Relaxed structures: amorphous SiO2/HfO2 with an oxide layer of 75% Nb and 25% In

Each slab has the added oxide between SiO2 below and HfO2 above. Learned potentials melted, quenched and relaxed it. DFT then relaxed only its middle, for up to 12 steps.

A slab (Hf24In2Nb6O114Si24), relaxed in r2SCAN:
170
Lattice="10.5 0 0 0 10.5 0 0 0 30" pbc="T T F"
O 3.287 2.171 5.45
O 3.533 9.895 5.394
O 1.272 0.677 5.483
O 3.229 7.18 5.743
O 9.991 2.781 5.837
Si 2.821 0.724 5.997
O 2.45 4.68 5.961
O 5.011 3.895 6.138
O 9.232 0.253 6.186
Si 0.002 1.269 6.244
O 7.404 2.807 6.293
Si 3.462 3.5 6.357
Si 3.416 8.642 6.425
Si 2.376 6.126 6.655
Si 8.826 3.444 6.765
O 0.836 6.633 6.817
O 8.62 5.064 6.864
Si 6.089 3.212 7.141
O 1.993 8.897 7.22
O 7.237 9.408 7.312
O 4.726 8.61 7.358
Si 8.752 9.887 7.486
O 3.221 0.674 7.603
O 6.768 6.92 7.557
Si 0.744 7.982 7.747
O 9.786 8.64 7.658
O 0.48 1.343 7.803
O 5.498 1.942 7.963
O 3.233 3.182 7.956
Si 7.53 5.58 7.979
Si 6.188 8.374 7.975
O 6.457 4.384 8.192
O 3.021 6.167 8.17
O 9.069 2.975 8.307
Si 3.953 1.817 8.505
O 8.807 0.345 8.805
Si 9.789 1.639 8.864
O 8.524 6.023 9.212
O 0.542 7.39 9.263
O 6.032 8.468 9.59
Si 3.186 6.456 9.737
Si 9.549 7.057 9.977
O 4.156 1.556 10.084
O 4.757 6.12 10.137
O 3.39 8.067 10.073
O 10.219 1.752 10.397
O 8.787 8.384 10.373
Si 4.943 7.715 10.515
O 2.195 5.778 10.78
O 6.515 0.308 11.033
Si 5.097 0.948 11.303
O 10.061 6.223 11.283
O 0.764 3.873 11.446
Si 0.901 5.449 11.663
Si 0.09 2.476 11.777
In 8.001 9.572 11.794
O 5.204 7.906 12.061
O 4.012 10.496 12.071
O 1.192 1.584 12.541
O 5.385 2.151 12.45
O 9.26 2.774 12.664
O 9.7 9.963 12.907
Hf 2.563 0.467 13.243
O 1.124 5.782 13.233
Si 5.885 7.838 13.521
O 7.228 8.662 13.458
O 5.926 6.298 14.039
O 1.574 9.478 14.011
O 7.57 1.486 14.148
Si 8.554 2.803 14.099
Si 10.442 9.493 14.216
O 3.545 1.868 14.323
Nb 5.823 2.286 14.258
O 7.223 3.817 14.325
O 4.773 8.576 14.563
Si 1.395 5.581 14.78
O 2.086 4.113 14.991
O 10.002 8.091 14.952
O 4.8 3.859 15.071
O 9.612 3.18 15.237
Si 3.323 3.142 15.345
O 2.441 6.705 15.271
O 10.28 0.107 15.452
Hf 6.452 5.345 15.7
O 0.076 5.673 15.759
O 7.433 7.259 15.888
Nb 3.884 7.671 15.942
O 5.628 1.388 15.973
Nb 9.124 7.291 16.44
O 4.932 6.309 16.648
O 3.111 2.478 16.763
O 8.401 5.263 16.783
O 8.259 1.579 17.041
Nb 10.085 4.002 16.966
O 3.114 8.882 17.04
Nb 9.829 0.416 17.234
O 8.905 9.12 17.173
O 0.35 2.184 17.332
O 6.397 3.721 17.308
Nb 6.502 1.867 17.592
O 1.127 4.574 17.838
O 0.956 0.018 18.346
Hf 2.225 1.94 18.428
O 6.308 0.01 18.512
O 9.173 7.082 18.577
O 9.154 3.837 18.686
O 1.248 7.282 18.808
O 3.442 0.375 18.9
O 6.611 7.322 18.865
In 7.715 5.451 18.959
O 3.729 7.186 18.957
O 8.993 0.216 19.061
O 3.25 3.685 19.074
Hf 2.465 8.946 19.069
Hf 2.397 5.588 19.19
Hf 7.647 9.039 19.165
O 5.878 2.219 19.483
O 0.978 2.127 20.085
O 6.068 5.223 20.177
Hf 4.985 0.278 20.25
Hf 5.178 7.209 20.338
Hf 10.326 7.236 20.319
Hf 10.387 0.351 20.434
Hf 4.761 3.673 20.409
Hf 10.147 3.685 20.475
O 0.95 5.369 20.517
O 0.963 9.084 20.526
O 6.204 9.085 20.609
O 3.718 9.03 20.733
O 8.945 5.49 20.831
O 8.921 8.811 20.794
O 3.681 5.513 20.872
O 3.853 1.902 20.971
O 9.084 2.011 20.964
O 4.897 0.225 22.504
O 10.148 0.216 22.518
O 4.898 3.723 22.505
O 10.15 3.717 22.521
O 4.899 7.224 22.501
O 10.15 7.219 22.521
O 2.37 0.22 22.7
O 7.622 0.229 22.711
O 2.372 3.723 22.703
O 7.624 3.725 22.709
O 2.369 7.222 22.698
O 7.626 7.227 22.71
Hf 3.489 1.972 22.986
Hf 8.74 1.975 23.005
Hf 3.488 5.474 22.985
Hf 8.741 5.475 23.006
Hf 3.488 8.972 22.983
Hf 8.74 8.978 23.004
Hf 0.908 0.218 24.098
Hf 6.149 0.228 24.093
Hf 0.909 3.719 24.1
Hf 6.15 3.726 24.093
Hf 0.908 7.22 24.1
Hf 6.15 7.227 24.09
O 2.06 1.969 24.517
O 4.859 1.979 24.461
O 7.3 1.979 24.527
O 10.118 1.969 24.474
O 2.056 5.474 24.517
O 4.857 5.48 24.459
O 7.298 5.477 24.522
O 10.113 5.468 24.478
O 2.057 8.967 24.518
O 4.858 8.977 24.457
O 7.298 8.979 24.523
O 10.113 8.976 24.477

A slab (Hf24In2Nb6O114Si24), relaxed in r2SCAN:
170
Lattice="10.5 0 0 0 10.5 0 0 0 29" pbc="T T F"
O 6.418 1.572 5.065
O 6.151 4.342 5.091
O 4.098 6.416 5.066
O 1.29 6.825 5.111
O 8.534 3.008 5.238
O 9.166 7.465 5.211
O 7.341 9.453 5.372
O 0.769 2.7 5.637
Si 6.956 3.012 5.635
O 6.619 6.899 5.643
O 4.811 10.078 5.63
O 10.021 4.987 5.7
Si 5.498 5.743 5.699
Si 6.309 0.128 5.825
Si 10.364 6.546 5.841
Si 2.75 7.057 5.806
Si 7.791 7.989 5.925
Si 9.867 3.431 6.046
O 2.774 8.665 6.036
O 2.642 0.963 6.095
Si 3.431 10.082 6.459
Si 2.055 2.389 6.594
O 3.116 3.634 6.614
O 5.06 5.32 7.205
O 2.64 6.227 7.199
O 6.863 2.955 7.268
O 6.517 0.387 7.41
O 10.346 6.828 7.452
O 8.091 8.083 7.533
O 9.66 3.035 7.621
Si 3.524 4.917 7.558
O 3.594 10.123 8.066
O 1.585 2.335 8.152
Si 6.589 1.735 8.295
Si 9.029 7.041 8.372
In 0.588 9.639 8.365
O 8.13 5.674 8.546
Si 0.144 2.596 8.838
O 5.267 2.222 9.101
O 3.288 4.596 9.063
O 7.704 1.354 9.365
O 10.209 1.191 9.556
O 9.403 7.891 9.669
Si 3.747 9.715 9.673
O 4.678 8.381 9.819
O 0.12 3.632 10.022
Si 7.832 5.444 10.169
O 2.247 9.331 10.238
O 6.676 6.58 10.35
Si 8.831 1.024 10.455
O 4.152 0.51 10.564
Si 4.735 2.042 10.641
O 7.226 4.042 10.649
Si 3.228 4.762 10.658
Si 5.256 7.216 10.842
O 9.318 5.593 10.898
O 1.729 5.245 11.031
O 8.846 10.019 10.961
O 3.708 3.244 11.091
O 4.226 5.98 11.066
Si 0.188 4.712 11.236
Si 9.323 8.493 11.2
O 5.956 2.07 11.703
O 8.605 2.055 11.658
O 0.34 8.32 11.657
Si 1.676 9.241 11.829
Si 7.286 2.99 11.923
O 8.27 7.836 12.182
O 5.598 8.003 12.203
O 1.139 0.165 12.335
O 0.076 4.236 12.749
O 2.725 8.615 12.86
Si 6.923 7.719 13.098
O 7.362 3.671 13.355
O 1.324 6.496 13.519
O 6.843 6.172 13.572
O 2.473 4.147 14.176
Hf 0.656 0.323 14.286
O 9.743 1.766 14.27
O 6.989 8.768 14.305
Nb 0.807 5.007 14.44
O 9.725 9.389 14.528
O 2.423 1.388 14.654
Hf 2.476 7.726 14.69
Nb 7.706 4.972 14.816
O 9.465 4.491 15.058
O 8.594 6.854 15.289
O 1.731 9.371 15.454
Nb 2.778 2.881 15.617
O 4.185 7.259 15.583
Nb 8.429 8.642 15.628
Nb 8.927 1.867 15.93
O 4.531 3.294 15.912
O 1.132 6.585 15.921
O 7.387 3.116 15.979
O 7.945 0.37 16.191
O 1.172 3.92 16.235
O 0.321 0.771 16.344
O 6.654 5.451 16.355
O 3.66 10.473 16.91
Hf 5.455 7.042 17.045
O 6.906 8.59 16.981
Nb 1.881 10.483 17.242
Hf 5.908 3.659 17.392
O 2.311 2.107 17.495
O 9.465 8.452 17.489
O 9.473 2.535 17.66
In 5.798 10.343 17.702
Hf 0.461 6.996 17.751
O 4.719 5.298 17.934
O 9.746 5.286 17.889
O 5.279 1.84 18.053
O 1.824 8.506 18.095
O 4.775 8.52 18.189
Hf 0.678 3.694 18.257
O 1.702 5.583 18.543
O 7.36 3.647 18.913
O 10.086 0.725 19.013
O 7.45 0.032 19.077
O 7.289 6.902 19.1
O 2.187 0.177 19.184
Hf 8.396 8.63 19.222
Hf 3.532 1.796 19.338
Hf 8.463 1.852 19.392
Hf 8.487 5.333 19.428
Hf 3.404 5.116 19.5
Hf 3.344 8.873 19.48
O 2.139 3.362 19.617
O 9.819 7.081 19.827
O 4.569 0.008 19.927
O 4.632 3.504 19.925
O 9.804 3.544 19.934
O 9.875 10.13 19.935
O 4.019 6.975 19.996
O 3.363 1.74 21.55
O 3.364 8.74 21.549
O 8.613 1.74 21.553
O 3.363 5.242 21.55
O 8.613 5.241 21.552
O 8.613 8.738 21.552
O 5.892 1.739 21.748
O 5.892 5.238 21.747
O 0.641 8.737 21.749
O 5.891 8.739 21.746
O 0.64 1.737 21.752
O 0.641 5.237 21.75
Hf 4.78 3.49 22.033
Hf 10.029 3.486 22.038
Hf 4.779 6.989 22.032
Hf 10.029 6.986 22.037
Hf 4.78 10.49 22.034
Hf 10.03 10.485 22.037
Hf 2.116 1.736 23.137
Hf 7.365 1.738 23.137
Hf 2.116 5.236 23.137
Hf 7.366 5.238 23.137
Hf 2.117 8.735 23.136
Hf 7.365 8.738 23.136
O 3.412 3.488 23.505
O 8.661 3.49 23.511
O 3.413 6.989 23.508
O 8.662 6.989 23.512
O 3.413 10.488 23.506
O 8.662 10.487 23.51
O 0.971 3.487 23.565
O 6.22 3.49 23.561
O 0.973 6.986 23.562
O 6.221 6.989 23.559
O 0.971 10.485 23.562
O 6.22 10.489 23.559

A slab (Hf24In2Nb6O114Si24), relaxed in r2SCAN:
170
Lattice="10.5 0 0 0 10.5 0 0 0 30" pbc="T T F"
O 2.559 4.74 5.417
O 4.433 6.752 5.431
O 5.259 4.156 5.487
O 10.474 4.151 5.754
Si 4.066 5.213 5.865
O 2.59 8.597 5.863
O 5.133 9.379 5.927
O 5.955 1.586 5.971
O 10.284 9.016 6.142
O 7.864 3.404 6.165
Si 4.122 8.143 6.27
Si 6.244 3.152 6.351
Si 1.242 4.993 6.369
O 0.971 6.608 6.4
O 7.634 10.082 6.428
Si 6.064 0.06 6.585
Si 1.165 8.214 6.571
Si 9.262 3.897 6.829
Si 8.955 9.348 7.067
O 3.843 5.244 7.464
O 9.126 5.378 7.471
O 8.441 7.936 7.641
O 5.896 3.523 7.897
O 1.379 4.453 7.92
O 4.256 7.725 7.868
O 9.848 2.943 8.043
O 5.434 0.229 8.085
O 1.408 8.662 8.104
O 6.817 6.023 8.244
Si 8.358 6.497 8.321
O 9.446 10.3 8.281
Si 3.867 6.323 8.658
Si 0.545 3.571 9.018
Si 6.134 4.733 8.958
O 2.545 6.606 9.462
Si 5.877 0.154 9.618
Si 1.617 7.925 9.554
O 7.378 0.795 9.699
O 4.872 5.507 9.665
Si 8.851 0.107 9.783
O 1.555 2.558 9.777
O 8.485 6.451 9.974
O 0.232 7.262 9.986
O 7.017 4.087 10.128
O 10.407 4.6 10.101
O 5.788 9.155 10.117
O 4.895 1.142 10.45
O 9.768 1.206 10.568
O 8.772 9.264 10.649
Si 9.962 6.045 10.672
O 2.193 8.792 10.773
In 7.207 8.121 11.058
Si 1.93 2.164 11.321
O 2.164 0.614 11.666
Si 7.133 3.755 11.683
O 3.366 2.796 11.758
Si 4.703 1.862 11.857
O 8.594 3.161 11.924
Si 9.702 1.997 11.986
Si 1.874 9.588 12.149
O 0.666 2.678 12.216
O 5.946 2.835 12.215
O 9.846 6.103 12.238
O 5.878 7.408 12.351
O 0.294 9.476 12.485
O 7.052 5.088 12.618
O 4.787 0.788 13.089
O 9.351 1.031 13.22
Si 6.124 6.244 13.386
O 2.591 9.157 13.532
Si 9.964 10.105 13.714
In 8.999 5.462 13.929
O 8.712 9.155 14.05
O 4.792 5.621 14.079
O 7.236 6.649 14.511
O 3.962 2.615 14.649
O 8.544 3.612 14.596
Si 4.722 1.155 14.658
O 0.493 10.312 14.987
O 9.766 6.865 15.188
Nb 4.381 4.273 15.407
Hf 2.258 9.396 15.539
O 3.976 0.052 15.555
O 6.082 1.325 15.557
Nb 7.981 8.232 15.59
O 6.438 9.113 15.726
Nb 7.733 2.594 15.872
O 8.724 1.057 16.052
O 5.937 3.86 16.149
O 1.499 7.803 16.485
O 3.065 4.368 16.671
O 9.432 9.095 16.733
O 0.37 5.222 17.041
Nb 10.392 6.964 16.996
O 0.438 2.195 17.117
O 8.129 7.062 17.129
O 1.748 0.023 17.161
Nb 10.266 0.346 17.197
Hf 5.524 10.287 17.235
O 8.286 3.397 17.383
O 4.309 8.607 17.431
Hf 1.483 3.664 17.812
O 6.825 9.365 18.425
O 4.116 0.521 18.468
O 9.176 1.052 18.685
O 6.392 1.319 18.676
O 2.69 2.441 18.876
O 3.139 6.332 18.855
O 9.793 6.966 18.94
O 0.311 9.873 18.935
O 6.051 6.679 19.027
Hf 7.785 7.709 19.1
Hf 2.182 0.292 19.243
Hf 8.017 2.644 19.247
Nb 4.145 7.903 19.173
Hf 4.685 2.41 19.391
O 6.347 3.759 19.389
O 1.081 4.492 19.614
O 2.757 8.985 19.771
O 9.081 3.882 20.23
O 5.275 8.878 20.439
Hf 6.422 10.392 20.438
Hf 9.73 0.122 20.505
O 4.244 4.069 20.533
Hf 6.01 5.363 20.54
Hf 9.949 5.598 20.488
O 8.25 9.202 20.505
Hf 2.702 5.373 20.55
O 1.025 1.033 20.822
O 7.965 6.397 20.835
O 4.875 1.312 20.956
O 8.055 1.342 20.958
O 4.426 6.564 21.03
O 1.117 6.568 21.094
O 9.823 5.353 22.649
O 2.822 0.102 22.652
O 6.321 0.103 22.652
O 9.824 0.103 22.652
O 2.821 5.353 22.65
O 6.322 5.354 22.651
O 2.822 2.628 22.844
O 6.322 2.629 22.846
O 9.82 2.629 22.844
O 2.821 7.88 22.842
O 6.322 7.88 22.845
O 9.821 7.879 22.844
Hf 1.07 1.514 23.134
Hf 4.571 1.513 23.135
Hf 8.071 1.514 23.135
Hf 1.071 6.764 23.132
Hf 4.571 6.765 23.133
Hf 8.071 6.765 23.133
Hf 2.822 4.099 24.233
Hf 6.322 4.1 24.233
Hf 9.821 4.1 24.233
Hf 2.822 9.349 24.234
Hf 9.823 9.35 24.235
Hf 6.322 9.35 24.235
O 1.072 0.144 24.609
O 4.571 0.143 24.61
O 8.071 0.142 24.609
O 1.071 5.394 24.607
O 4.571 5.394 24.607
O 8.073 5.393 24.606
O 1.071 2.953 24.656
O 4.572 2.953 24.659
O 8.071 2.952 24.662
O 1.072 8.202 24.658
O 4.571 8.202 24.659
O 8.072 8.201 24.66

A slab (Hf24In2Nb6O114Si24), relaxed in r2SCAN:
170
Lattice="10.5 0 0 0 10.5 0 0 0 29" pbc="T T F"
O 8.712 0.802 5.012
O 0.924 1.578 5.127
O 3.571 0.845 5.179
O 3.072 6.178 5.168
O 9.361 3.34 5.254
O 2.744 3.464 5.268
O 6.132 10.405 5.41
O 8.337 8.736 5.454
Si 9.87 1.815 5.592
O 0.664 5.128 5.575
O 4.128 8.732 5.638
Si 2.43 1.911 5.696
O 8.807 6.131 5.664
Si 2.249 4.91 5.816
Si 7.721 10.218 5.756
Si 4.583 10.281 5.937
Si 9.651 4.77 5.998
Si 3.612 7.319 6.224
Si 8.448 7.494 6.494
O 4.711 6.505 7.103
O 9.931 1.533 7.196
O 7.008 7.413 7.188
O 2.352 7.602 7.234
O 2.51 1.845 7.323
O 2.392 4.998 7.441
O 7.852 10.403 7.368
O 4.439 0.126 7.54
O 9.295 4.494 7.571
O 9.434 7.773 7.772
O 7.606 2.42 7.864
Si 8.604 1.15 8.049
O 6.715 4.896 7.952
Si 6.062 6.389 7.963
Si 3.667 1.329 8.342
Si 7.96 3.932 8.323
Si 2.115 6.365 8.273
O 4.771 2.489 8.718
O 0.689 6.356 8.972
Si 9.995 7.395 9.194
O 9.155 0.759 9.504
O 3.135 6.453 9.526
O 5.976 6.753 9.537
O 2.831 0.935 9.713
O 10.438 8.812 9.784
O 8.419 4.088 9.888
O 8.938 6.675 10.131
Si 4.719 3.139 10.24
O 5.882 4.22 10.309
O 3.368 4.015 10.505
Si 9.802 10.12 10.461
Si 5.975 5.755 10.823
Si 3.269 5.597 10.874
Si 1.876 1.157 11.049
Si 8.671 5.31 10.957
O 1.179 2.599 11.111
O 0.608 0.152 11.245
O 8.507 9.701 11.345
O 4.95 2.08 11.458
O 4.627 6.077 11.64
O 7.289 5.757 11.727
O 2.106 5.904 11.933
O 9.754 4.982 12.046
O 2.832 0.907 12.358
In 0.287 3.428 12.671
Si 4.289 1.469 12.822
Si 8.142 9.231 12.827
O 6.652 8.548 13.05
O 9.257 8.107 13.235
O 5.232 0.196 13.35
Si 2.17 5.719 13.537
O 1.918 4.123 13.791
O 8.311 10.474 13.834
O 4.223 2.432 14.089
O 0.976 6.652 14.081
O 3.37 9.27 14.191
O 3.503 6.198 14.314
Nb 5.338 9.104 14.319
O 9.725 3.286 14.499
O 0.688 9.692 14.56
Nb 10.181 7.79 14.815
O 9.12 6.226 15.322
In 2.961 3.194 15.455
O 6.422 7.155 15.54
O 7.464 1.976 15.583
Nb 2.188 9.713 15.56
O 6.351 9.776 15.741
Hf 8.361 0.122 15.787
Nb 8.791 3.143 16.014
Si 7.689 6.273 16.04
O 9.037 8.763 16.002
O 2.138 1.131 16.056
O 4.314 8.299 16.245
O 7.353 4.686 16.328
O 1.973 4.9 16.345
Hf 3.625 6.288 16.282
O 1.248 8.088 16.332
O 4.532 4.506 16.471
O 9.788 1.426 16.605
Hf 6.123 8.342 17.396
O 7.752 6.923 17.549
O 9.768 3.793 17.684
O 2.271 9.815 17.776
O 7.579 10.41 17.817
Hf 0.984 1.094 17.949
Hf 5.943 4.407 17.971
O 5.127 6.488 17.983
O 2.446 6.688 18.015
O 4.843 2.625 18.147
O 7.323 2.749 18.085
O 1.843 2.935 18.066
Hf 1.044 4.871 18.127
O 10.356 6.616 18.163
O 10.332 9.816 18.167
O 5.103 10.087 18.161
Nb 0.963 8.228 18.393
Nb 6.206 1.177 18.639
O 7.548 4.921 19.368
Hf 8.667 6.624 19.424
Hf 3.319 2.916 19.54
Hf 8.825 3.208 19.49
O 7.53 8.36 19.475
Hf 3.551 9.92 19.52
Hf 8.753 9.965 19.514
O 2.31 1.086 19.623
Hf 3.734 6.461 19.576
O 10.016 1.44 19.651
O 2.377 4.772 19.676
O 2.184 8.313 19.834
O 4.857 4.657 19.861
O 7.419 1.116 20.038
O 10.099 4.739 20.003
O 4.732 8.223 20.005
O 10.06 8.257 20.004
O 4.801 1.168 20.066
O 3.662 2.984 21.636
O 8.917 3.003 21.635
O 3.668 6.474 21.642
O 8.92 6.502 21.634
O 3.661 9.997 21.645
O 8.914 9.991 21.643
O 0.939 2.996 21.837
O 6.191 2.993 21.823
O 0.947 6.496 21.834
O 6.193 6.49 21.825
O 0.94 9.993 21.85
O 6.186 9.995 21.839
Hf 5.07 1.245 22.125
Hf 10.328 1.246 22.128
Hf 5.071 4.74 22.119
Hf 10.327 4.748 22.121
Hf 5.079 8.239 22.123
Hf 10.327 8.243 22.133
Hf 2.411 2.992 23.224
Hf 7.655 2.998 23.216
Hf 2.41 6.487 23.226
Hf 7.661 6.493 23.216
Hf 2.412 9.991 23.233
Hf 7.659 9.995 23.224
O 3.701 1.244 23.602
O 6.508 1.251 23.649
O 8.947 1.252 23.59
O 3.701 4.731 23.596
O 6.506 4.744 23.645
O 8.948 4.752 23.586
O 3.703 8.235 23.59
O 6.512 8.241 23.647
O 8.95 8.244 23.599
O 1.26 1.246 23.658
O 1.258 4.746 23.654
O 1.262 8.238 23.663

A slab (Hf24In2Nb6O114Si24), relaxed in r2SCAN:
170
Lattice="10.5 0 0 0 10.5 0 0 0 30" pbc="T T F"
O 4.519 5.859 5.424
O 4.384 8.617 5.526
O 6.736 7.377 5.563
O 4.951 3.143 5.759
O 8.844 5.83 5.902
Si 5.155 7.275 5.947
O 5.227 0.574 5.961
O 8.979 3.137 6.101
O 2.621 10.382 6.213
O 0.638 4.596 6.358
Si 4.517 4.554 6.415
Si 4.161 9.939 6.433
Si 8.043 7.101 6.498
O 8.569 0.456 6.607
Si 9.541 4.578 6.617
O 9.036 8.365 6.56
O 1.422 2.11 6.668
Si 5.426 1.963 6.776
Si 8.461 1.982 7.122
O 3.075 4.313 7.109
Si 1.598 0.597 7.249
Si 1.624 3.633 7.223
O 6.899 2.22 7.341
Si 9.264 9.726 7.397
O 0.322 10.137 7.441
O 5.689 4.797 7.522
O 5.017 7.252 7.574
O 7.51 6.721 7.996
O 4.508 1.939 8.13
O 4.37 9.854 8.072
O 9.303 4.631 8.251
Si 6.006 6.187 8.295
O 9.339 2.092 8.504
O 2.257 0.732 8.727
O 1.1 3.578 8.775
Si 3.866 0.668 8.913
O 8.564 9.489 8.864
Si 10.008 3.449 9.136
O 5.839 6.198 9.888
Si 8.659 9.005 10.399
O 4.063 0.619 10.518
O 9.75 3.643 10.694
O 9.593 7.718 10.816
O 7.13 8.473 10.769
Si 6.467 7.019 11.123
O 9.363 10.152 11.278
O 7.058 3.663 11.447
O 1.59 10.452 11.437
O 7.75 6.172 11.736
O 3.676 8.852 11.714
Si 3.179 10.399 11.715
O 3.545 3.215 12.144
Nb 8.653 4.26 12.07
Si 0.153 0.016 12.221
Si 9.148 7.029 12.221
O 5.387 7.015 12.293
O 10.334 1.563 12.493
In 5.496 2.989 12.587
O 9.938 5.713 12.593
Si 4.504 8.197 12.943
O 3.596 0.464 13.2
O 1.096 3.672 13.166
Si 2.689 3.82 13.347
O 6.138 1.25 13.376
O 8.725 8 13.411
O 3.006 5.383 13.534
O 5.528 9.242 13.635
O 0.313 9.777 13.635
Si 10.498 2.624 13.668
O 9.03 3.366 13.664
Si 5.055 0.268 13.991
O 3.503 7.739 14.099
O 6.03 4.006 14.253
O 3.032 3.15 14.807
Si 3.245 6.322 14.815
O 0.411 1.96 15.07
Nb 8.369 8.301 15.303
O 8.446 10.19 15.272
O 7.018 7.069 15.368
Hf 0.496 10.446 15.544
O 4.952 0.417 15.626
O 4.517 5.835 15.703
O 1.912 6.35 15.748
O 10.049 7.667 15.993
O 1.808 8.967 16.05
Hf 5.51 3.937 16.051
O 2.242 0.893 16.371
Nb 2.065 2.795 16.487
Si 1.143 7.551 16.494
In 6.993 0.579 16.658
O 4.186 8.317 16.739
O 0.616 3.781 16.931
O 6.814 2.628 16.955
Hf 5.675 7.085 16.969
O 7.089 8.862 17.023
O 3.728 3.56 17.13
O 6.703 5.107 17.224
Hf 3.641 10.066 17.25
O 10.228 10.22 17.285
O 1.173 7.478 18.132
O 5.305 0.249 18.336
O 8.119 0.307 18.513
O 4.612 5.752 18.494
O 2.056 2.503 18.648
O 9.003 5.185 18.607
O 8.935 2.756 18.652
Nb 7.364 3.919 18.673
O 2.175 10.081 18.739
O 1.972 5.052 18.849
O 5.69 8.006 18.827
O 8.864 8.197 18.938
Hf 0.278 9.253 18.883
Hf 0.176 3.99 19.012
O 5.439 3.215 19.071
Nb 7.186 9.19 19.146
Nb 3.636 4.069 19.18
O 7.026 5.377 20.024
O 0.076 0.196 20.245
Hf 2.031 1.123 20.229
Hf 5.351 1.321 20.198
Hf 8.837 1.375 20.19
Hf 8.889 6.533 20.184
Hf 1.908 6.609 20.217
Hf 5.24 6.623 20.251
O 0.128 5.439 20.474
O 6.974 0.006 20.584
O 3.766 0.271 20.597
O 0.123 2.682 20.614
O 3.563 2.713 20.65
O 7.267 2.665 20.581
O 3.552 7.799 20.619
O 0.294 7.941 20.618
O 3.66 5.262 20.704
O 7.179 7.859 20.718
O 1.902 1.51 22.337
O 5.394 1.508 22.339
O 8.889 1.507 22.339
O 1.898 6.766 22.312
O 5.391 6.761 22.317
O 8.89 6.762 22.313
O 1.898 4.036 22.522
O 5.394 4.034 22.533
O 8.894 4.033 22.528
O 1.9 9.293 22.511
O 5.403 9.291 22.514
O 8.898 9.291 22.512
Hf 0.146 2.922 22.82
Hf 3.645 2.918 22.825
Hf 7.143 2.92 22.826
Hf 0.149 8.176 22.791
Hf 3.65 8.174 22.792
Hf 7.148 8.173 22.795
Hf 1.901 0.252 23.915
Hf 5.401 0.252 23.918
Hf 8.899 0.252 23.916
Hf 1.897 5.514 23.901
Hf 5.394 5.514 23.909
Hf 8.895 5.514 23.904
O 0.148 1.547 24.29
O 3.647 1.546 24.299
O 7.143 1.548 24.3
O 0.148 4.366 24.337
O 3.642 4.364 24.345
O 7.146 4.367 24.343
O 0.145 6.806 24.263
O 3.643 6.806 24.27
O 7.143 6.806 24.271
O 0.15 9.604 24.329
O 3.652 9.602 24.329
O 7.152 9.603 24.334
